Relaxed surfaces of Ni3O8 (R-3)

Miller indices refer to the conventional cell with roughly a = 6.6 Å, c = 8.0 Å. A slab's termination, or an adsorbate's site, needn't be the most stable one. Unless it was free, the lattice is the bulk crystal's, which may come from another functional.

A (10-11) slab (6 Ni and 16 O atoms, net moment 2.2 μB), relaxed in r2SCAN with the first 11 atoms held:
22
Lattice="4.645 0 0 0.0588 4.6597 0 0 0 21.8067" pbc="T T F"
O 1.781 1.944 5.665
O 4.133 0.551 5.758
O 2.797 2.952 5.828
Ni 2.272 0.13 6.176
Ni 4.616 2.404 6.203
O 0.413 4.351 6.548
O 2.669 0.446 8.058
O 0.295 1.993 8.074
Ni 4.562 0.102 8.49
O 4.243 2.87 8.907
O 1.868 4.417 8.922
O 4.109 0.555 10.382
O 1.806 2.035 10.47
Ni 2.212 0.134 10.808
Ni 4.56 2.462 10.804
O 2.674 2.886 11.175
O 0.36 4.375 11.232
O 2.58 0.504 12.712
O 0.204 2.099 12.74
Ni 4.518 0.154 13.106
O 4.175 2.973 13.517
O 1.783 4.525 13.546

A (10-11) slab (6 Ni and 16 O atoms, net moment 2.2 μB), relaxed in r2SCAN with the first 11 atoms held:
22
Lattice="4.645 0 0 0.0588 4.6597 0 0 0 21.8067" pbc="T T F"
O 4.172 2.98 5.787
O 1.783 4.532 5.756
Ni 4.519 0.161 6.196
O 2.58 0.51 6.592
O 0.207 2.105 6.56
O 2.671 2.89 8.145
O 0.366 4.379 8.066
Ni 2.212 0.135 8.494
Ni 4.563 2.465 8.494
O 1.811 2.04 8.843
O 4.116 0.552 8.922
O 4.251 2.891 10.392
O 1.877 4.419 10.375
Ni 4.582 0.107 10.826
O 2.691 0.476 11.218
O 0.302 2.001 11.227
O 0.446 4.375 12.757
Ni 2.305 0.161 13.109
Ni 4.647 2.43 13.098
O 4.163 0.578 13.542
O 2.829 2.984 13.467
O 1.815 1.974 13.625

A (10-11) slab with H added as an adsorbate (1 H, 12 Ni and 32 O atoms, net moment 5.1 μB), relaxed in r2SCAN with the first 22 atoms held:
45
Lattice="-4.5863 4.6597 0 -4.7038 -4.6597 0 0 0 21.8067" pbc="T T F"
O -5.176 -1.679 5.787
O -7.566 -0.128 5.756
O -2.921 -0.128 5.756
O -5.118 2.98 5.787
Ni -4.83 -4.499 6.196
Ni -4.771 0.161 6.196
O -4.496 -2.554 6.56
O -6.71 0.51 6.592
O -2.065 0.51 6.592
O -4.438 2.105 6.56
O -6.678 -1.769 8.145
O -2.033 -1.769 8.145
O -8.983 -0.281 8.066
O -4.338 -0.281 8.066
Ni -4.785 -2.194 8.494
Ni -7.079 0.135 8.494
Ni -2.433 0.135 8.494
Ni -4.727 2.465 8.494
O -2.893 -2.619 8.843
O -2.834 2.04 8.843
O -5.233 -4.108 8.922
O -5.174 0.552 8.922
O -2.843 -0.215 10.347
O -5.117 -1.769 10.364
O -7.469 -0.22 10.369
O -5.061 2.882 10.395
Ni -4.782 -4.561 10.827
Ni -4.722 0.099 10.823
O -4.454 -2.649 11.219
O -6.601 0.509 11.201
O -1.982 0.522 11.169
O -4.44 2.002 11.283
O -8.904 -0.33 12.601
O -4.264 -0.349 12.559
Ni -4.859 -2.039 13.031
Ni -2.514 0.374 13.044
Ni -7.118 0.37 13.104
Ni -4.789 2.665 13.148
O -6.657 -1.476 13.396
O -2.022 -1.44 13.402
O -3.069 -2.441 13.549
O -3.004 2.211 13.598
O -5.515 -3.606 13.667
O -5.453 1.127 14.077
H -5.869 1.552 14.842

A (10-11) slab with H added as an adsorbate (1 H, 12 Ni and 32 O atoms, net moment 3.1 μB), relaxed in r2SCAN with the first 22 atoms held:
45
Lattice="-4.5863 4.6597 0 -4.7038 -4.6597 0 0 0 21.8067" pbc="T T F"
O -5.176 -1.679 5.787
O -7.566 -0.128 5.756
O -2.921 -0.128 5.756
O -5.118 2.98 5.787
Ni -4.83 -4.499 6.196
Ni -4.771 0.161 6.196
O -4.496 -2.554 6.56
O -6.71 0.51 6.592
O -2.065 0.51 6.592
O -4.438 2.105 6.56
O -6.678 -1.769 8.145
O -2.033 -1.769 8.145
O -8.983 -0.281 8.066
O -4.338 -0.281 8.066
Ni -4.785 -2.194 8.494
Ni -7.079 0.135 8.494
Ni -2.433 0.135 8.494
Ni -4.727 2.465 8.494
O -2.893 -2.619 8.843
O -2.834 2.04 8.843
O -5.233 -4.108 8.922
O -5.174 0.552 8.922
O -2.839 -0.236 10.326
O -5.126 -1.789 10.353
O -7.463 -0.225 10.436
O -5.028 2.892 10.433
Ni -4.784 -4.559 10.849
Ni -4.715 0.087 10.829
O -4.418 -2.671 11.175
O -1.986 0.465 11.182
O -6.614 0.488 11.27
O -4.358 2.023 11.302
O -4.242 -0.422 12.571
O -2.031 -1.752 12.829
O -9.009 -0.178 12.819
Ni -4.819 -2.083 12.989
Ni -2.544 0.085 13.042
Ni -4.912 2.183 13.202
Ni -7.114 0.359 13.31
O -6.439 -1.352 13.435
O -5.36 -3.923 13.485
O -3.057 -2.539 13.498
H -7.175 -2.107 13.568
O -3.305 1.559 13.741
O -5.651 0.929 14.146

A (10-11) slab (12 Ni and 32 O atoms, net moment 4.1 μB), relaxed in r2SCAN with the first 22 atoms held:
44
Lattice="-4.5863 4.6597 0 -4.7038 -4.6597 0 0 0 21.8067" pbc="T T F"
O -5.176 -1.679 5.787
O -7.566 -0.128 5.756
O -2.921 -0.128 5.756
O -5.118 2.98 5.787
Ni -4.83 -4.499 6.196
Ni -4.771 0.161 6.196
O -4.496 -2.554 6.56
O -6.71 0.51 6.592
O -2.065 0.51 6.592
O -4.438 2.105 6.56
O -6.678 -1.769 8.145
O -2.033 -1.769 8.145
O -8.983 -0.281 8.066
O -4.338 -0.281 8.066
Ni -4.785 -2.194 8.494
Ni -7.079 0.135 8.494
Ni -2.433 0.135 8.494
Ni -4.727 2.465 8.494
O -2.893 -2.619 8.843
O -2.834 2.04 8.843
O -5.233 -4.108 8.922
O -5.174 0.552 8.922
O -2.836 -0.226 10.337
O -5.111 -1.783 10.356
O -7.476 -0.234 10.418
O -5.041 2.9 10.422
Ni -4.781 -4.554 10.844
Ni -4.713 0.094 10.833
O -4.407 -2.667 11.176
O -1.978 0.494 11.175
O -6.61 0.49 11.256
O -4.384 2.032 11.286
O -4.221 -0.386 12.592
O -9.001 -0.215 12.812
O -1.998 -1.705 12.87
Ni -4.791 -2.069 12.999
Ni -2.501 0.158 13.041
Ni -7.005 0.304 13.217
Ni -4.813 2.3 13.226
O -6.397 -1.411 13.39
O -5.321 -3.943 13.49
O -3.003 -2.547 13.473
O -3.205 1.709 13.678
O -5.54 0.943 14.062

A (10-11) slab with O added as an adsorbate (12 Ni and 33 O atoms, net moment 4.6 μB), relaxed in r2SCAN with the first 22 atoms held:
45
Lattice="-4.5863 4.6597 0 -4.7038 -4.6597 0 0 0 21.8067" pbc="T T F"
O -5.176 -1.679 5.787
O -7.566 -0.128 5.756
O -2.921 -0.128 5.756
O -5.118 2.98 5.787
Ni -4.83 -4.499 6.196
Ni -4.771 0.161 6.196
O -4.496 -2.554 6.56
O -6.71 0.51 6.592
O -2.065 0.51 6.592
O -4.438 2.105 6.56
O -6.678 -1.769 8.145
O -2.033 -1.769 8.145
O -8.983 -0.281 8.066
O -4.338 -0.281 8.066
Ni -4.785 -2.194 8.494
Ni -7.079 0.135 8.494
Ni -2.433 0.135 8.494
Ni -4.727 2.465 8.494
O -2.893 -2.619 8.843
O -2.834 2.04 8.843
O -5.233 -4.108 8.922
O -5.174 0.552 8.922
O -5.12 -1.763 10.363
O -2.847 -0.251 10.371
O -7.462 -0.199 10.425
O -5.022 2.854 10.377
Ni -4.708 0.121 10.749
Ni -0.108 0.102 10.887
O -6.552 0.589 11.131
O -4.428 -2.643 11.2
O -4.346 1.964 11.166
O -2.017 0.444 11.258
O -4.413 -0.268 12.552
O -9.146 -0.13 12.863
Ni -4.719 -2.137 13.034
Ni -2.669 0.358 13.15
Ni -6.103 0.586 13.083
O -6.576 -1.384 13.172
O -5.429 -3.873 13.54
O -1.91 -1.538 13.516
O -2.794 -2.652 13.591
O -2.899 2.463 13.627
Ni -4.668 2.864 13.63
O -4.908 1.252 14.561
O -3.805 0.535 14.824

A (10-11) slab with O2H added as an adsorbate (1 H, 12 Ni and 34 O atoms, net moment 3.3 μB), relaxed in r2SCAN with the first 22 atoms held:
47
Lattice="-4.5863 4.6597 0 -4.7038 -4.6597 0 0 0 21.8067" pbc="T T F"
O -2.923 -2.715 5.665
O -2.864 1.944 5.665
O -5.216 -4.109 5.758
O -6.552 -1.707 5.828
O -1.907 -1.707 5.828
O -5.157 0.551 5.758
Ni -4.732 -2.256 6.203
Ni -7.018 0.13 6.176
Ni -2.373 0.13 6.176
Ni -4.674 2.404 6.203
O -8.935 -0.309 6.548
O -4.29 -0.309 6.548
O -4.409 -2.667 8.074
O -6.621 0.446 8.058
O -1.976 0.446 8.058
O -4.35 1.993 8.074
Ni -4.787 -4.558 8.49
Ni -4.728 0.102 8.49
O -5.106 -1.789 8.907
O -7.481 -0.243 8.922
O -2.836 -0.243 8.922
O -5.048 2.87 8.907
O -5.247 -4.089 10.377
O -5.172 0.534 10.395
O -2.873 -2.633 10.458
O -2.864 2.048 10.465
Ni -4.784 -2.192 10.798
Ni -7.077 0.131 10.802
Ni -2.437 0.135 10.804
Ni -4.732 2.459 10.804
O -6.696 -1.766 11.172
O -2.007 -1.786 11.165
O -8.994 -0.271 11.219
O -4.338 -0.291 11.265
O -4.486 -2.603 12.749
O -6.743 0.483 12.687
O -2.026 0.5 12.71
O -4.431 2.1 12.695
Ni -4.816 -4.489 13.097
Ni -4.778 0.162 13.186
O -7.597 -0.195 13.494
O -5.15 3.018 13.472
O -5.118 -1.769 13.573
O -2.841 -0.128 13.562
H -5.515 2.298 14.625
O -5.177 0.48 15.08
O -5.707 1.629 15.428

A (10-11) slab with N added as an adsorbate (1 N, 12 Ni and 32 O atoms, net moment 5.5 μB), relaxed in r2SCAN with the first 22 atoms held:
45
Lattice="-4.5863 4.6597 0 -4.7038 -4.6597 0 0 0 21.8067" pbc="T T F"
O -2.923 -2.715 5.665
O -2.864 1.944 5.665
O -5.216 -4.109 5.758
O -6.552 -1.707 5.828
O -1.907 -1.707 5.828
O -5.157 0.551 5.758
Ni -4.732 -2.256 6.203
Ni -7.018 0.13 6.176
Ni -2.373 0.13 6.176
Ni -4.674 2.404 6.203
O -8.935 -0.309 6.548
O -4.29 -0.309 6.548
O -4.409 -2.667 8.074
O -6.621 0.446 8.058
O -1.976 0.446 8.058
O -4.35 1.993 8.074
Ni -4.787 -4.558 8.49
Ni -4.728 0.102 8.49
O -5.106 -1.789 8.907
O -7.481 -0.243 8.922
O -2.836 -0.243 8.922
O -5.048 2.87 8.907
O -5.235 -4.116 10.38
O -5.184 0.561 10.393
O -2.915 -2.619 10.475
O -2.825 2.021 10.461
Ni -4.789 -2.193 10.801
Ni -7.071 0.129 10.808
Ni -2.438 0.128 10.801
Ni -4.729 2.455 10.798
O -6.661 -1.79 11.169
O -2.04 -1.765 11.172
O -8.982 -0.298 11.234
O -4.347 -0.265 11.253
O -4.507 -2.533 12.691
O -6.668 0.491 12.737
O -2.108 0.477 12.679
O -4.437 2.061 12.771
Ni -4.828 -4.503 13.097
Ni -4.757 0.134 13.191
O -5.218 -1.679 13.462
O -2.929 -0.254 13.477
O -7.528 -0.091 13.573
O -5.059 2.936 13.551
N -5.024 0.459 14.904

A (10-11) slab with N added as an adsorbate (1 N, 12 Ni and 32 O atoms, net moment 3.3 μB), relaxed in r2SCAN with the first 22 atoms held:
45
Lattice="-4.5863 4.6597 0 -4.7038 -4.6597 0 0 0 21.8067" pbc="T T F"
O -5.176 -1.679 5.787
O -7.566 -0.128 5.756
O -2.921 -0.128 5.756
O -5.118 2.98 5.787
Ni -4.83 -4.499 6.196
Ni -4.771 0.161 6.196
O -4.496 -2.554 6.56
O -6.71 0.51 6.592
O -2.065 0.51 6.592
O -4.438 2.105 6.56
O -6.678 -1.769 8.145
O -2.033 -1.769 8.145
O -8.983 -0.281 8.066
O -4.338 -0.281 8.066
Ni -4.785 -2.194 8.494
Ni -7.079 0.135 8.494
Ni -2.433 0.135 8.494
Ni -4.727 2.465 8.494
O -2.893 -2.619 8.843
O -2.834 2.04 8.843
O -5.233 -4.108 8.922
O -5.174 0.552 8.922
O -7.498 -0.241 10.346
O -5.083 -1.761 10.371
O -2.833 -0.194 10.357
O -5.086 2.872 10.377
Ni -0.099 0.096 10.787
Ni -4.711 0.111 10.863
O -4.477 -2.67 11.245
O -6.647 0.44 11.233
O -1.973 0.542 11.163
O -4.454 2.013 11.274
O -8.958 -0.301 12.537
O -4.195 -0.344 12.634
Ni -4.957 -2.052 13.012
Ni -7.243 0.261 13.066
Ni -2.463 0.351 13.078
Ni -4.871 2.762 13.122
O -1.95 -1.333 13.299
O -6.759 -1.537 13.438
O -3.097 2.131 13.529
O -5.575 -3.639 13.733
O -5.687 1.185 13.956
O -7.392 0.871 15.098
N -6.292 1.405 15.116

A (10-11) slab with F added as an adsorbate (1 F, 12 Ni and 32 O atoms, net moment 4.5 μB), relaxed in r2SCAN with the first 22 atoms held:
45
Lattice="-4.5863 4.6597 0 -4.7038 -4.6597 0 0 0 21.8067" pbc="T T F"
O -2.923 -2.715 5.665
O -2.864 1.944 5.665
O -5.216 -4.109 5.758
O -6.552 -1.707 5.828
O -1.907 -1.707 5.828
O -5.157 0.551 5.758
Ni -4.732 -2.256 6.203
Ni -7.018 0.13 6.176
Ni -2.373 0.13 6.176
Ni -4.674 2.404 6.203
O -8.935 -0.309 6.548
O -4.29 -0.309 6.548
O -4.409 -2.667 8.074
O -6.621 0.446 8.058
O -1.976 0.446 8.058
O -4.35 1.993 8.074
Ni -4.787 -4.558 8.49
Ni -4.728 0.102 8.49
O -5.106 -1.789 8.907
O -7.481 -0.243 8.922
O -2.836 -0.243 8.922
O -5.048 2.87 8.907
O -5.328 -4.019 10.204
O -5.151 0.527 10.445
O -2.852 -2.668 10.466
O -2.793 1.982 10.476
Ni -4.759 -2.275 10.756
Ni -7.052 0.062 10.843
Ni -2.356 0.1 10.769
Ni -4.668 2.427 10.824
O -6.601 -1.862 11.165
O -1.991 -1.807 11.158
O -4.302 -0.321 11.286
O -8.754 -0.537 11.407
O -4.431 -2.655 12.633
O -1.967 0.371 12.667
O -6.592 0.4 12.794
O -4.363 1.944 12.82
Ni -4.717 -4.62 13.093
Ni -4.643 0.01 13.175
O -5.095 -1.81 13.428
O -2.785 -0.357 13.442
O -4.917 2.805 13.631
O -7.43 -0.083 13.67
F -4.904 0.297 14.877

A (10-11) slab (12 Ni and 32 O atoms, net moment 5.4 μB), relaxed in r2SCAN with the first 22 atoms held:
44
Lattice="-4.5863 4.6597 0 -4.7038 -4.6597 0 0 0 21.8067" pbc="T T F"
O -2.923 -2.715 5.665
O -2.864 1.944 5.665
O -5.216 -4.109 5.758
O -6.552 -1.707 5.828
O -1.907 -1.707 5.828
O -5.157 0.551 5.758
Ni -4.732 -2.256 6.203
Ni -7.018 0.13 6.176
Ni -2.373 0.13 6.176
Ni -4.674 2.404 6.203
O -8.935 -0.309 6.548
O -4.29 -0.309 6.548
O -4.409 -2.667 8.074
O -6.621 0.446 8.058
O -1.976 0.446 8.058
O -4.35 1.993 8.074
Ni -4.787 -4.558 8.49
Ni -4.728 0.102 8.49
O -5.106 -1.789 8.907
O -7.481 -0.243 8.922
O -2.836 -0.243 8.922
O -5.048 2.87 8.907
O -0.627 0.634 10.217
O -5.16 0.523 10.408
O -2.857 -2.668 10.473
O -2.792 1.98 10.478
Ni -4.764 -2.277 10.762
Ni -2.36 0.1 10.776
Ni -4.671 2.428 10.829
Ni -7.056 0.063 10.851
O -6.603 -1.866 11.168
O -1.999 -1.807 11.164
O -4.3 -0.343 11.214
O -8.753 -0.536 11.423
O -4.445 -2.653 12.675
O -1.994 0.387 12.684
O -6.589 0.418 12.798
O -4.374 1.924 12.825
Ni -4.736 -4.626 13.105
Ni -4.674 0.017 13.125
O -5.11 -1.782 13.468
O -2.846 -0.332 13.474
O -7.435 -0.095 13.69
O -4.936 2.791 13.657

A (10-11) slab with Cl added as an adsorbate (1 Cl, 12 Ni and 32 O atoms, net moment 4.5 μB), relaxed in r2SCAN with the first 22 atoms held:
45
Lattice="-4.5863 4.6597 0 -4.7038 -4.6597 0 0 0 21.8067" pbc="T T F"
O -2.923 -2.715 5.665
O -2.864 1.944 5.665
O -5.216 -4.109 5.758
O -6.552 -1.707 5.828
O -1.907 -1.707 5.828
O -5.157 0.551 5.758
Ni -4.732 -2.256 6.203
Ni -7.018 0.13 6.176
Ni -2.373 0.13 6.176
Ni -4.674 2.404 6.203
O -8.935 -0.309 6.548
O -4.29 -0.309 6.548
O -4.409 -2.667 8.074
O -6.621 0.446 8.058
O -1.976 0.446 8.058
O -4.35 1.993 8.074
Ni -4.787 -4.558 8.49
Ni -4.728 0.102 8.49
O -5.106 -1.789 8.907
O -7.481 -0.243 8.922
O -2.836 -0.243 8.922
O -5.048 2.87 8.907
O -5.333 -4.017 10.207
O -5.148 0.522 10.441
O -2.849 -2.676 10.468
O -2.794 1.984 10.479
Ni -4.757 -2.272 10.758
Ni -7.049 0.06 10.847
Ni -2.36 0.099 10.768
Ni -4.668 2.422 10.829
O -6.602 -1.861 11.167
O -1.989 -1.812 11.158
O -4.298 -0.325 11.275
O -8.753 -0.539 11.403
O -4.429 -2.667 12.632
O -1.958 0.358 12.665
O -6.594 0.387 12.818
O -4.37 1.949 12.837
Ni -4.722 -4.616 13.084
Ni -4.638 -0.003 13.232
O -5.109 -1.84 13.435
O -2.758 -0.38 13.445
O -4.931 2.832 13.625
O -7.454 -0.098 13.673
Cl -4.818 0.279 15.36

A (10-11) slab with OH added as an adsorbate (1 H, 12 Ni and 33 O atoms, net moment 3.9 μB), relaxed in RPBE with the first 22 atoms held:
46
Lattice="-4.7063 4.7866 0 -4.8231 -4.7866 0 0 0 21.9967" pbc="T T F"
O -5.3 -1.709 5.815
O -7.781 -0.131 5.763
O -3.016 -0.131 5.763
O -5.241 3.078 5.815
Ni -4.947 -4.654 6.191
Ni -4.888 0.132 6.191
O -4.621 -2.619 6.578
O -6.905 0.502 6.6
O -2.141 0.502 6.6
O -4.563 2.168 6.578
O -9.206 -0.309 8.124
O -4.442 -0.309 8.124
O -6.839 -1.84 8.22
O -2.074 -1.84 8.22
Ni -4.897 -2.273 8.56
Ni -7.25 0.12 8.56
Ni -2.485 0.12 8.56
Ni -4.838 2.513 8.56
O -2.954 -2.707 8.9
O -2.896 2.08 8.9
O -5.351 -4.237 8.996
O -5.293 0.549 8.996
O -2.914 -0.237 10.428
O -5.185 -1.877 10.522
O -5.217 2.973 10.49
O -7.677 -0.231 10.612
Ni -4.832 0.076 10.931
Ni -0.104 0.099 10.987
O -2.059 0.47 11.292
O -4.471 -2.767 11.382
O -4.679 2.073 11.409
O -6.792 0.42 11.501
O -7.235 -1.898 12.694
O -4.338 -0.425 12.707
O -4.649 4.52 12.939
Ni -4.898 -2.222 13.196
Ni -2.64 0.227 13.19
Ni -6.598 -0.298 13.373
Ni -5.158 2.591 13.36
O -3.195 2.09 13.544
O -0.741 0.704 13.64
O -2.193 -1.49 13.887
O -5.795 1.097 14.103
O -3.213 -2.327 14.224
O -5.86 -1.431 14.756
H -5.25 -0.865 15.267

A (10-11) slab (12 Ni and 32 O atoms, net moment 3.7 μB), relaxed in RPBE with the first 22 atoms held:
44
Lattice="-4.7063 4.7866 0 -4.8231 -4.7866 0 0 0 21.9967" pbc="T T F"
O -5.3 -1.709 5.815
O -7.781 -0.131 5.763
O -3.016 -0.131 5.763
O -5.241 3.078 5.815
Ni -4.947 -4.654 6.191
Ni -4.888 0.132 6.191
O -4.621 -2.619 6.578
O -6.905 0.502 6.6
O -2.141 0.502 6.6
O -4.563 2.168 6.578
O -9.206 -0.309 8.124
O -4.442 -0.309 8.124
O -6.839 -1.84 8.22
O -2.074 -1.84 8.22
Ni -4.897 -2.273 8.56
Ni -7.25 0.12 8.56
Ni -2.485 0.12 8.56
Ni -4.838 2.513 8.56
O -2.954 -2.707 8.9
O -2.896 2.08 8.9
O -5.351 -4.237 8.996
O -5.293 0.549 8.996
O -5.199 -1.868 10.481
O -7.584 -0.222 10.463
O -2.924 -0.2 10.501
O -5.164 2.971 10.586
Ni -4.91 -4.693 10.95
Ni -4.855 0.102 10.984
O -6.742 0.51 11.236
O -4.486 -2.78 11.284
O -2.045 0.514 11.344
O -4.561 2.098 11.513
O -4.39 -0.433 12.85
O -9.258 -0.247 12.857
Ni -4.663 -2.315 13.205
O -6.581 -1.677 13.227
Ni -2.494 0.329 13.285
Ni -4.8 2.744 13.506
O -5.3 -4.09 13.639
O -2.006 -1.509 13.809
O -2.769 2.279 13.836
O -2.958 -2.497 13.982
Ni -5.843 -0.079 13.952
O -5.085 1.32 14.58

A (10-11) slab with S added as an adsorbate (12 Ni, 32 O and 1 S atoms, net moment 6.1 μB), relaxed in r2SCAN with the first 22 atoms held:
45
Lattice="-4.5863 4.6597 0 -4.7038 -4.6597 0 0 0 21.8067" pbc="T T F"
O -5.176 -1.679 5.787
O -7.566 -0.128 5.756
O -2.921 -0.128 5.756
O -5.118 2.98 5.787
Ni -4.83 -4.499 6.196
Ni -4.771 0.161 6.196
O -4.496 -2.554 6.56
O -6.71 0.51 6.592
O -2.065 0.51 6.592
O -4.438 2.105 6.56
O -6.678 -1.769 8.145
O -2.033 -1.769 8.145
O -8.983 -0.281 8.066
O -4.338 -0.281 8.066
Ni -4.785 -2.194 8.494
Ni -7.079 0.135 8.494
Ni -2.433 0.135 8.494
Ni -4.727 2.465 8.494
O -2.893 -2.619 8.843
O -2.834 2.04 8.843
O -5.233 -4.108 8.922
O -5.174 0.552 8.922
O -5.131 -1.764 10.398
O -2.858 -0.267 10.358
O -7.477 -0.232 10.372
O -5.008 2.867 10.411
Ni -4.778 -4.566 10.818
Ni -4.718 0.111 10.826
O -4.446 -2.653 11.247
O -6.606 0.491 11.217
O -4.263 1.989 11.237
O -1.975 0.362 11.259
O -8.968 -0.314 12.751
O -4.33 -0.256 12.759
Ni -4.757 -2.22 13.112
Ni -2.392 0.107 13.102
Ni -7.041 0.27 13.098
Ni -4.776 2.468 13.105
O -5.241 -4.09 13.53
O -5.175 0.669 13.526
O -1.961 -1.676 13.603
O -6.64 -1.636 13.621
O -2.993 -2.663 13.727
S -3.111 2.451 14.489
O -2.779 1.048 14.875

A (10-11) slab with S added as an adsorbate (12 Ni, 32 O and 1 S atoms, net moment 5 μB), relaxed in r2SCAN with the first 22 atoms held:
45
Lattice="-4.5863 4.6597 0 -4.7038 -4.6597 0 0 0 21.8067" pbc="T T F"
O -2.923 -2.715 5.665
O -2.864 1.944 5.665
O -5.216 -4.109 5.758
O -6.552 -1.707 5.828
O -1.907 -1.707 5.828
O -5.157 0.551 5.758
Ni -4.732 -2.256 6.203
Ni -7.018 0.13 6.176
Ni -2.373 0.13 6.176
Ni -4.674 2.404 6.203
O -8.935 -0.309 6.548
O -4.29 -0.309 6.548
O -4.409 -2.667 8.074
O -6.621 0.446 8.058
O -1.976 0.446 8.058
O -4.35 1.993 8.074
Ni -4.787 -4.558 8.49
Ni -4.728 0.102 8.49
O -5.106 -1.789 8.907
O -7.481 -0.243 8.922
O -2.836 -0.243 8.922
O -5.048 2.87 8.907
O -5.312 0.634 10.203
O -5.172 -4.113 10.391
O -2.842 -2.637 10.444
O -2.815 2.023 10.455
Ni -7.029 0.124 10.742
Ni -4.72 -2.194 10.822
Ni -2.409 0.111 10.845
Ni -4.705 2.353 10.808
O -6.661 -1.77 11.135
O -1.966 -1.834 11.154
O -8.891 -0.284 11.225
O -4.11 -0.479 11.431
O -6.672 0.449 12.616
O -4.49 1.908 12.575
O -1.781 0.454 12.671
O -4.377 -2.53 12.789
Ni -4.774 0.169 13.045
Ni -4.672 -4.495 13.124
O -5.09 -1.69 13.514
O -7.456 -0.239 13.471
S -2.221 0.94 14.163
O -3.428 0.062 14.426
O -0.992 0.31 14.822

A (10-11) slab with S added as an adsorbate (12 Ni, 32 O and 1 S atoms, net moment 7 μB), relaxed in r2SCAN with the first 22 atoms held:
45
Lattice="-4.5863 4.6597 0 -4.7038 -4.6597 0 0 0 21.8067" pbc="T T F"
O -2.923 -2.715 5.665
O -2.864 1.944 5.665
O -5.216 -4.109 5.758
O -6.552 -1.707 5.828
O -1.907 -1.707 5.828
O -5.157 0.551 5.758
Ni -4.732 -2.256 6.203
Ni -7.018 0.13 6.176
Ni -2.373 0.13 6.176
Ni -4.674 2.404 6.203
O -8.935 -0.309 6.548
O -4.29 -0.309 6.548
O -4.409 -2.667 8.074
O -6.621 0.446 8.058
O -1.976 0.446 8.058
O -4.35 1.993 8.074
Ni -4.787 -4.558 8.49
Ni -4.728 0.102 8.49
O -5.106 -1.789 8.907
O -7.481 -0.243 8.922
O -2.836 -0.243 8.922
O -5.048 2.87 8.907
O -5.304 -4.022 10.214
O -5.262 0.643 10.238
O -2.814 -2.736 10.449
O -2.783 1.957 10.455
Ni -4.702 -2.307 10.769
Ni -7.012 0.014 10.79
Ni -2.342 0.043 10.791
Ni -4.657 2.297 10.849
O -6.596 -1.885 11.127
O -6.528 2.735 11.145
O -4.065 -0.613 11.378
O -4.027 4.011 11.388
O -1.693 0.246 12.623
O -4.421 1.734 12.586
O -4.332 -2.703 12.71
O -6.629 0.323 12.681
Ni -4.709 -0.015 13.018
Ni -9.191 -0.079 13.078
O -5.032 -1.871 13.455
O -7.408 -0.345 13.554
S -2.136 0.763 14.105
O -3.329 -0.124 14.387
O -0.884 0.141 14.753

A (10-11) slab (12 Ni and 32 O atoms, net moment 5.1 μB), relaxed in r2SCAN with the first 22 atoms held:
44
Lattice="-4.5863 4.6597 0 -4.7038 -4.6597 0 0 0 21.8067" pbc="T T F"
O -5.176 -1.679 5.787
O -7.566 -0.128 5.756
O -2.921 -0.128 5.756
O -5.118 2.98 5.787
Ni -4.83 -4.499 6.196
Ni -4.771 0.161 6.196
O -4.496 -2.554 6.56
O -6.71 0.51 6.592
O -2.065 0.51 6.592
O -4.438 2.105 6.56
O -6.678 -1.769 8.145
O -2.033 -1.769 8.145
O -8.983 -0.281 8.066
O -4.338 -0.281 8.066
Ni -4.785 -2.194 8.494
Ni -7.079 0.135 8.494
Ni -2.433 0.135 8.494
Ni -4.727 2.465 8.494
O -2.893 -2.619 8.843
O -2.834 2.04 8.843
O -5.233 -4.108 8.922
O -5.174 0.552 8.922
O -5.1 -1.774 10.398
O -7.476 -0.246 10.377
O -2.83 -0.239 10.374
O -5.038 2.887 10.39
Ni -4.773 -4.557 10.828
Ni -4.715 0.101 10.831
O -4.402 -2.664 11.231
O -6.606 0.469 11.223
O -1.958 0.486 11.21
O -4.338 1.996 11.217
O -8.916 -0.303 12.771
O -4.279 -0.293 12.777
Ni -4.717 -2.244 13.107
O -1.928 -1.726 13.058
Ni -7.001 0.159 13.117
Ni -2.351 0.168 13.105
Ni -4.647 2.42 13.092
O -6.531 -1.69 13.453
O -5.193 -4.093 13.566
O -2.877 -2.651 13.601
O -5.139 0.586 13.559
O -2.848 1.969 13.646

A (10-11) slab with C added as an adsorbate (1 C, 12 Ni and 32 O atoms, net moment 0.3 μB), relaxed in r2SCAN with the first 22 atoms held:
45
Lattice="-4.5863 4.6597 0 -4.7038 -4.6597 0 0 0 21.8067" pbc="T T F"
O -5.176 -1.679 5.787
O -7.566 -0.128 5.756
O -2.921 -0.128 5.756
O -5.118 2.98 5.787
Ni -4.83 -4.499 6.196
Ni -4.771 0.161 6.196
O -4.496 -2.554 6.56
O -6.71 0.51 6.592
O -2.065 0.51 6.592
O -4.438 2.105 6.56
O -6.678 -1.769 8.145
O -2.033 -1.769 8.145
O -8.983 -0.281 8.066
O -4.338 -0.281 8.066
Ni -4.785 -2.194 8.494
Ni -7.079 0.135 8.494
Ni -2.433 0.135 8.494
Ni -4.727 2.465 8.494
O -2.893 -2.619 8.843
O -2.834 2.04 8.843
O -5.233 -4.108 8.922
O -5.174 0.552 8.922
O -2.872 -0.211 10.349
O -5.121 -1.839 10.372
O -7.463 -0.259 10.372
O -5.078 2.92 10.381
Ni -4.734 0.091 10.788
Ni -4.764 -4.577 10.862
O -4.421 -2.718 11.225
O -6.612 0.439 11.241
O -2.028 0.411 11.308
O -4.459 2.041 11.284
O -4.287 -0.435 12.467
O -8.845 -0.368 12.675
Ni -5.047 -2.023 12.933
Ni -2.632 -0.077 13.018
Ni -4.697 2.582 13.031
Ni -7.178 0.516 13.138
O -5.67 1.344 13.668
O -3.454 -2.52 13.838
O -1.609 1.373 13.877
O -6.442 -1.135 13.957
O -2.691 -1.443 14.196
C -2.363 2.401 14.221
O -3.508 2.326 14.677
